Relaxed crystal structures

Ba2Sr5Ca5 (C2/m), relaxed in r2SCAN:
{"group": "C2/m", "cell": {"a": 17.803, "b": 5.89, "c": 13.355, "beta": 116.37}, "sites": [["Ba", "4i", 0.1628, 0, 0.4972], ["Sr", "2a", 0, 0, 0], ["Sr", "4i", 0.0845, 0, 0.7593], ["Sr", "4i", 0.2468, 0, 0.2376], ["Ca", "2d", 0, 0.5, 0.5], ["Ca", "4i", 0.3323, 0, 0.9983], ["Ca", "4i", 0.4224, 0, 0.7618]]}

CaCd2Zn (Cmcm), relaxed in r2SCAN:
{"group": "Cmcm", "cell": {"a": 4.334, "b": 10.648, "c": 7.781}, "sites": [["Ca", "4c", 0, 0.0632, 0.25], ["Cd", "8f", 0, 0.3602, 0.0546], ["Zn", "4c", 0, 0.7729, 0.25]]}

Ba6Ca7 (R-3m), relaxed in r2SCAN:
{"group": "R-3m", "cell": {"a": 7.739, "c": 41.952}, "sites": [["Ba", "6c", 0, 0, 0.1678], ["Ba", "6c", 0, 0, 0.3495], ["Ba", "6c", 0, 0, 0.452], ["Ca", "3a", 0, 0, 0], ["Ca", "18h", 0.1668, 0.8332, 0.7417]]}

Ba6Ca7 (C2/m), relaxed in r2SCAN:
{"group": "C2/m", "cell": {"a": 14.169, "b": 6.74, "c": 15.574, "beta": 110.59}, "sites": [["Ca", "2a", 0, 0, 0], ["Ca", "4i", 0.2912, 0, 0.0712], ["Ba", "4i", 0.6083, 0, 0.1519], ["Ba", "4i", 0.9248, 0, 0.2263], ["Ca", "4i", 0.2373, 0, 0.3007], ["Ca", "4i", 0.5275, 0, 0.387], ["Ba", "4i", 0.8392, 0, 0.4643]]}

Ba6Ca7 (R-3m), relaxed in PBEsol:
{"group": "R-3m", "cell": {"a": 7.468, "c": 40.859}, "sites": [["Ba", "6c", 0, 0, 0.1667], ["Ba", "6c", 0, 0, 0.3496], ["Ba", "6c", 0, 0, 0.4517], ["Ca", "3a", 0, 0, 0], ["Ca", "18h", 0.1664, 0.8336, 0.742]]}

Ba6Ca7 (C2/m), relaxed in PBEsol:
{"group": "C2/m", "cell": {"a": 13.755, "b": 6.545, "c": 14.987, "beta": 111.6}, "sites": [["Ca", "2a", 0, 0, 0], ["Ca", "4i", 0.2939, 0, 0.0728], ["Ba", "4i", 0.608, 0, 0.1509], ["Ba", "4i", 0.9245, 0, 0.2261], ["Ca", "4i", 0.235, 0, 0.3028], ["Ca", "4i", 0.5295, 0, 0.3862], ["Ba", "4i", 0.8405, 0, 0.4627]]}

Ca3Hg (Pnma), relaxed in r2SCAN:
{"group": "Pnma", "cell": {"a": 8.362, "b": 9.875, "c": 6.802}, "sites": [["Ca", "4c", 0.0328, 0.25, 0.1274], ["Ca", "8d", 0.1729, 0.0616, 0.6514], ["Hg", "4c", 0.3764, 0.25, 0.9473]]}

Ca13Hg2 (P-1), relaxed in r2SCAN:
{"group": "P-1", "cell": {"a": 7.299, "b": 8.924, "c": 10.203, "alpha": 63.83, "beta": 88.07, "gamma": 79.08}, "sites": [["Ca", "1a", 0, 0, 0], ["Ca", "2i", 0.0357, 0.5365, 0.6578], ["Ca", "2i", 0.1754, 0.0228, 0.6416], ["Ca", "2i", 0.2363, 0.5908, 0.9813], ["Ca", "2i", 0.2907, 0.111, 0.2455], ["Ca", "2i", 0.4525, 0.221, 0.8591], ["Ca", "2i", 0.4875, 0.3456, 0.4261], ["Hg", "2i", 0.1958, 0.7331, 0.3308]]}

SrCaZn (P4/nmm), relaxed in r2SCAN:
{"group": "P4/nmm", "origin": 2, "cell": {"a": 3.841, "c": 13.695}, "sites": [["Sr", "2c", 0.25, 0.25, 0.1288], ["Ca", "2c", 0.25, 0.25, 0.3935], ["Zn", "2c", 0.25, 0.25, 0.7272]]}

SrCaZn (Pnma), relaxed in r2SCAN:
{"group": "Pnma", "cell": {"a": 6.47, "b": 4.291, "c": 15.845}, "sites": [["Sr", "4c", 0.8636, 0.25, 0.1689], ["Ca", "4c", 0.6337, 0.25, 0.9161], ["Zn", "4c", 0.1088, 0.25, 0.9867]]}

CaCd3 (Pnma), relaxed in r2SCAN:
{"group": "Pnma", "cell": {"a": 7.464, "b": 4.787, "c": 11.039}, "sites": [["Ca", "4c", 0.2775, 0.25, 0.3301], ["Cd", "4c", 0.2087, 0.25, 0.039], ["Cd", "4c", 0.9218, 0.25, 0.8468], ["Cd", "4c", 0.5382, 0.25, 0.9045]]}
